Relaxed surfaces of Ni4AlGe3 (R3)

Miller indices refer to the conventional cell with roughly a = 6.7 Å, c = 8.1 Å. A slab's termination, or an adsorbate's site, needn't be the most stable one. Unless it was free, the lattice is the bulk crystal's, which may come from another functional.

A (10-11) slab (3 Al, 9 Ge and 12 Ni atoms), relaxed in r2SCAN with the first 8 atoms held:
24
Lattice="4.6321 0 0 -0.0962 4.6311 0 0 0 26.5756" pbc="T T F"
Ni 3.857 1.739 11.62
Ge 2.928 4.007 11.688
Ge 1.476 1.639 12.592
Ni 0.532 4.016 12.582
Al 3.793 0.822 13.991
Ni 2.781 3.081 13.955
Ge 0.494 3.167 14.836
Ni 1.513 0.806 14.955
Ge 3.177 3.994 6.977
Ni 4.034 1.748 7.278
Ge 1.691 1.669 7.658
Ni 0.714 4.055 8.009
Al 3.839 0.704 9.369
Ni 2.858 2.995 9.397
Ge 0.586 3.034 10.111
Ni 1.585 0.727 10.369
Ni 3.775 1.811 16.241
Ge 2.838 4.106 16.356
Ge 1.356 1.704 17.233
Ni 0.435 4.032 17.172
Ni 2.773 3.108 18.494
Al 3.788 0.836 18.845
Ni 1.48 0.712 19.316
Ge 0.584 3.117 19.608

A (10-11) slab (3 Al, 9 Ge and 12 Ni atoms), relaxed in r2SCAN with the first 8 atoms held:
24
Lattice="4.6321 0 0 -0.0962 4.6311 0 0 0 26.5065" pbc="T T F"
Ni 2.877 2.987 11.62
Al 3.889 0.728 11.655
Ge 0.591 3.073 12.5
Ni 1.609 0.712 12.62
Ni 3.857 1.739 13.915
Ge 2.928 4.007 13.983
Ge 1.476 1.639 14.886
Ni 0.532 4.016 14.877
Al 3.927 0.541 7.065
Ge 0.679 2.852 7.183
Ni 2.983 2.84 7.265
Ni 1.69 0.57 8.019
Ni 4.022 1.624 9.331
Ge 3.07 3.883 9.358
Ge 1.596 1.582 10.163
Ni 0.629 3.945 10.304
Ni 2.795 3.097 16.19
Al 3.814 0.807 16.361
Ge 0.541 3.172 17.139
Ni 1.555 0.862 17.204
Ni 3.689 1.91 18.504
Ge 2.728 4.198 18.933
Ni 0.388 4.218 19.227
Ge 1.235 1.847 19.598

A (11-23) slab (5 Al, 15 Ge and 20 Ni atoms), relaxed in r2SCAN with the first 8 atoms held:
40
Lattice="4.6321 0 0 0.0962 10.2708 0 0 0 22.9462" pbc="T T F"
Ni 0.679 3.931 11.179
Ge 1.608 9.149 11.165
Ni 1.658 1.322 11.312
Al 0.743 6.465 11.378
Ge 3.06 4.851 11.509
Ni 4.004 9.951 11.56
Ge 3.945 2.079 11.77
Ni 3.023 7.342 11.781
Ge 1.488 0.94 6.913
Ge 2.87 7.03 6.989
Ge 3.871 4.085 7.225
Al 0.581 8.591 7.201
Ni 1.595 3.302 7.311
Ni 0.483 6.102 7.263
Ni 3.927 1.759 7.499
Ni 2.87 9.388 7.731
Ge 1.603 5.054 8.983
Ni 1.655 7.474 9.249
Ni 0.643 10.081 9.186
Al 0.665 2.378 9.315
Ge 2.939 0.787 9.387
Ni 3.94 5.798 9.544
Ge 3.919 8.158 9.584
Ni 2.963 3.247 9.748
Ni 0.765 8.056 13.204
Ge 1.547 3.015 13.348
Ni 1.72 5.384 13.322
Al 0.686 0.3 13.481
Ni 3.93 3.77 13.623
Ge 3.128 8.968 13.576
Ni 2.965 1.209 13.81
Ge 4.09 6.202 13.87
Ni 0.563 1.903 15.27
Ni 1.764 9.459 15.375
Al 0.684 4.44 15.65
Ni 2.952 5.265 15.602
Ni 4.014 7.918 15.568
Ge 2.994 2.849 15.84
Ge 1.619 7.13 15.835
Ge 3.954 0.004 15.941

A (01-12) slab (4 Al, 12 Ge and 16 Ni atoms), relaxed in r2SCAN with the first 13 atoms held:
32
Lattice="4.6321 0 0 0 6.4823 0 0 0 26.8152" pbc="T T F"
Ge 3.121 0.632 10.961
Ni 1.705 2.541 10.962
Ni 0.724 0 11.593
Ni 2.974 4.848 11.887
Ni 3.953 2.335 12.601
Ge 0.687 4.279 12.564
Ge 1.572 1.571 13.21
Al 3.889 0 13.606
Ge 3.024 3.874 14.269
Ni 1.609 5.782 14.27
Ni 0.628 3.241 14.901
Ni 2.877 1.606 15.195
Ge 0.591 1.038 15.872
Al 4.225 5.933 7.114
Ge 3.005 3.638 7.501
Ni 1.915 5.719 7.814
Ni 0.614 3.401 8.33
Ni 3.207 1.51 8.533
Ge 0.898 1.11 8.885
Ni 4.076 5.588 9.484
Ge 1.681 4.784 9.92
Al 3.967 3.198 10.289
Ni 3.821 5.619 15.94
Ge 1.442 4.839 16.511
Al 3.819 3.261 16.877
Ni 1.556 2.517 17.409
Ge 2.985 0.614 17.872
Ni 0.635 0.079 18.206
Ni 2.774 4.817 18.389
Ni 3.936 2.406 19.05
Ge 0.49 4.437 19.243
Ge 1.592 2.06 19.821

A (11-20) slab (4 Al, 12 Ge and 16 Ni atoms), relaxed in r2SCAN with the first 12 atoms held:
32
Lattice="4.6321 0 0 0.1924 6.6156 0 0 0 26.5391" pbc="T T F"
Ni 0.775 3.323 11.528
Ni 3.023 1.683 11.734
Al 0.743 1.019 12.434
Ni 4.1 5.623 12.434
Ge 1.704 4.99 13.067
Ge 4.041 3.286 13.472
Ge 3.06 0.623 14.005
Ni 1.755 2.608 14.041
Ni 0.679 0.015 14.769
Ni 3.119 4.991 14.975
Ni 4.004 2.315 15.676
Al 0.839 4.327 15.676
Ge 4.133 3.06 7.009
Ge 2.996 0.432 7.469
Ni 1.859 2.522 7.707
Ni 0.642 0.059 8.377
Ni 3.202 4.915 8.491
Al 0.905 4.34 8.996
Ni 4.039 2.319 9.308
Ge 1.628 1.644 9.839
Ge 4.117 6.58 10.231
Ge 3.163 3.926 10.743
Ni 1.846 5.877 10.801
Ge 1.586 1.698 16.269
Ge 4.123 6.53 16.673
Ni 1.873 5.885 17.178
Ge 3.196 3.836 17.605
Ni 0.851 3.365 18.01
Ni 2.954 1.541 18.082
Ni 4.14 5.677 18.818
Al 0.67 1.084 18.888
Ge 1.742 5.165 19.549
